Relaxed structures: P4/mmm CoPt(001) on Fm-3m NiO(100)

5 cells of CoPt(001) on 2 of NiO(100), with [2-10] along [01-1]; the film is strained by −1.7% and −1.9% in the plane and +2.0% along its normal. The learned potential PET-MAD placed the film on the substrate, for up to three pairs of terminations. DFT then relaxed up to 6 Å on each side of the interface, with the rest of the substrate held and the rest of the film rigid, and the same atoms of each slab alone.

The interface (20 Co, 36 Ni, 36 O and 20 Pt atoms), relaxed in r2SCAN+rVV10:
112
Lattice="0 5.8625 0 -5.8727 0 0 0 0 46.08" pbc="T T F"
O -4.407 1.442 6.802
O -1.47 1.442 6.802
Ni -2.939 2.907 6.817
Ni -0.003 2.907 6.817
O -4.407 4.373 6.802
O -1.471 4.373 6.802
Ni -2.939 5.839 6.814
Ni -0.003 5.839 6.814
Ni -4.407 1.441 8.913
Ni -1.471 1.441 8.913
O -2.939 2.906 8.934
O -0.003 2.906 8.934
Ni -4.407 4.372 8.913
Ni -1.471 4.372 8.913
O -2.938 5.838 8.931
O -0.002 5.838 8.931
O -4.405 1.441 11.034
O -1.469 1.441 11.034
Ni -2.937 2.906 11.016
Ni -0.001 2.906 11.016
O -4.406 4.372 11.034
O -1.469 4.372 11.034
Ni -2.938 5.838 11.015
Ni -0.001 5.838 11.015
Ni -4.404 1.44 13.125
Ni -1.468 1.44 13.125
O -2.936 2.906 13.125
O 0 2.906 13.125
Ni -4.404 4.371 13.125
Ni -1.468 4.371 13.125
O -2.936 5.837 13.125
O 0 5.837 13.125
O -4.404 1.445 15.2
O -1.468 1.445 15.2
Ni -2.936 2.911 15.2
Ni 0 2.911 15.2
O -4.404 4.376 15.2
O -1.468 4.376 15.2
Ni -2.936 5.842 15.2
Ni 0 5.842 15.2
Ni -4.404 1.45 17.274
Ni -1.468 1.45 17.274
O -2.936 2.916 17.274
O 0 2.916 17.274
Ni -4.404 4.382 17.274
Ni -1.468 4.382 17.274
O -2.936 5.847 17.274
O 0 5.847 17.274
O -4.419 1.457 19.364
O -1.483 1.458 19.363
Ni -2.949 2.917 19.365
Ni -0.016 2.918 19.366
O -4.418 4.382 19.352
O -1.482 4.383 19.365
Ni -2.949 5.854 19.363
Ni -0.017 5.853 19.363
O -2.956 0.009 21.439
O -0.047 0.004 21.439
Ni -4.44 4.398 21.416
Ni -4.439 1.457 21.462
Ni -1.497 1.458 21.459
O -2.958 2.911 21.459
O -0.045 2.914 21.464
Ni -1.505 4.391 21.46
O -4.465 4.413 23.389
O -4.446 1.466 23.532
O -1.545 4.388 23.539
Ni -0.019 0.006 23.58
O -1.487 1.456 23.608
Ni -3.032 2.922 23.553
Ni -0.046 2.978 23.581
Ni -2.98 5.822 23.573
Co -1.446 1.465 25.59
Co -2.452 3.946 25.734
Co -3.734 0.334 25.829
Co -4.791 2.657 25.801
Co -0.061 4.985 25.794
Pt -5.449 0.911 27.648
Pt -3.069 2.101 27.627
Pt -0.73 3.251 27.607
Pt -1.906 5.62 27.611
Pt -4.248 4.436 27.671
Co -3.675 0.346 29.525
Co -1.34 1.508 29.529
Co -4.862 2.666 29.53
Co -2.483 3.84 29.525
Co -0.176 5.008 29.527
Pt -5.443 0.916 31.417
Pt -3.094 2.088 31.417
Pt -0.745 3.261 31.417
Pt -4.268 4.433 31.417
Pt -1.919 5.606 31.417
Co -3.681 0.329 33.309
Co -1.332 1.502 33.309
Co -4.856 2.674 33.309
Co -2.507 3.847 33.309
Co -0.158 5.019 33.309
Pt -5.443 0.916 35.201
Pt -3.094 2.088 35.201
Pt -0.745 3.261 35.201
Pt -4.268 4.433 35.201
Pt -1.919 5.606 35.201
Co -3.681 0.329 37.093
Co -1.332 1.502 37.093
Co -4.856 2.674 37.093
Co -2.507 3.847 37.093
Co -0.158 5.019 37.093
Pt -5.443 0.916 38.985
Pt -3.094 2.088 38.985
Pt -0.745 3.261 38.985
Pt -4.268 4.433 38.985
Pt -1.919 5.606 38.985

The strained slab of P4/mmm CoPt(001) alone (20 Co and 20 Pt atoms), relaxed in r2SCAN+rVV10:
40
Lattice="0 5.8625 0 -5.8727 0 0 0 0 26.88" pbc="T T F"
Co -3.752 0.332 6.855
Co -1.403 1.504 6.855
Co -4.927 2.677 6.855
Co -2.578 3.849 6.855
Co -0.229 5.022 6.855
Pt -5.514 0.918 8.713
Pt -3.165 2.09 8.713
Pt -0.816 3.263 8.713
Pt -4.34 4.435 8.713
Pt -1.991 5.608 8.713
Co -3.752 0.332 10.598
Co -1.403 1.504 10.598
Co -4.927 2.677 10.598
Co -2.578 3.849 10.598
Co -0.229 5.022 10.598
Pt -5.514 0.918 12.494
Pt -3.165 2.09 12.494
Pt -0.816 3.263 12.494
Pt -4.34 4.435 12.494
Pt -1.991 5.608 12.494
Co -3.752 0.332 14.386
Co -1.403 1.504 14.386
Co -4.927 2.677 14.386
Co -2.578 3.849 14.386
Co -0.229 5.022 14.386
Pt -5.514 0.918 16.278
Pt -3.165 2.09 16.278
Pt -0.816 3.263 16.278
Pt -4.34 4.435 16.278
Pt -1.991 5.608 16.278
Co -3.752 0.332 18.17
Co -1.403 1.504 18.17
Co -4.927 2.677 18.17
Co -2.578 3.849 18.17
Co -0.229 5.022 18.17
Pt -5.514 0.918 20.062
Pt -3.165 2.09 20.062
Pt -0.816 3.263 20.062
Pt -4.34 4.435 20.062
Pt -1.991 5.608 20.062

The strained slab of P4/mmm CoPt(001) alone (20 Co and 20 Pt atoms), relaxed in r2SCAN+rVV10:
40
Lattice="0 5.8625 0 -5.8727 0 0 0 0 26.88" pbc="T T F"
Pt -3.815 0.264 6.881
Pt -1.465 1.437 6.88
Pt -4.989 2.61 6.881
Pt -2.64 3.781 6.881
Pt -0.291 4.954 6.88
Co -5.575 0.85 8.686
Co -3.228 2.024 8.688
Co -0.878 3.196 8.687
Co -4.402 4.367 8.688
Co -2.054 5.541 8.686
Pt -3.815 0.264 10.618
Pt -1.466 1.437 10.618
Pt -4.99 2.609 10.618
Pt -2.64 3.782 10.618
Pt -0.291 4.954 10.618
Co -5.577 0.85 12.494
Co -3.228 2.023 12.494
Co -0.878 3.195 12.494
Co -4.402 4.368 12.494
Co -2.053 5.54 12.494
Pt -3.815 0.264 14.386
Pt -1.466 1.437 14.386
Pt -4.989 2.609 14.386
Pt -2.64 3.782 14.386
Pt -0.291 4.954 14.386
Co -5.577 0.85 16.278
Co -3.228 2.023 16.278
Co -0.878 3.195 16.278
Co -4.402 4.368 16.278
Co -2.053 5.54 16.278
Pt -3.815 0.264 18.17
Pt -1.466 1.437 18.17
Pt -4.989 2.609 18.17
Pt -2.64 3.782 18.17
Pt -0.291 4.954 18.17
Co -5.577 0.85 20.062
Co -3.228 2.023 20.062
Co -0.878 3.195 20.062
Co -4.402 4.368 20.062
Co -2.053 5.54 20.062
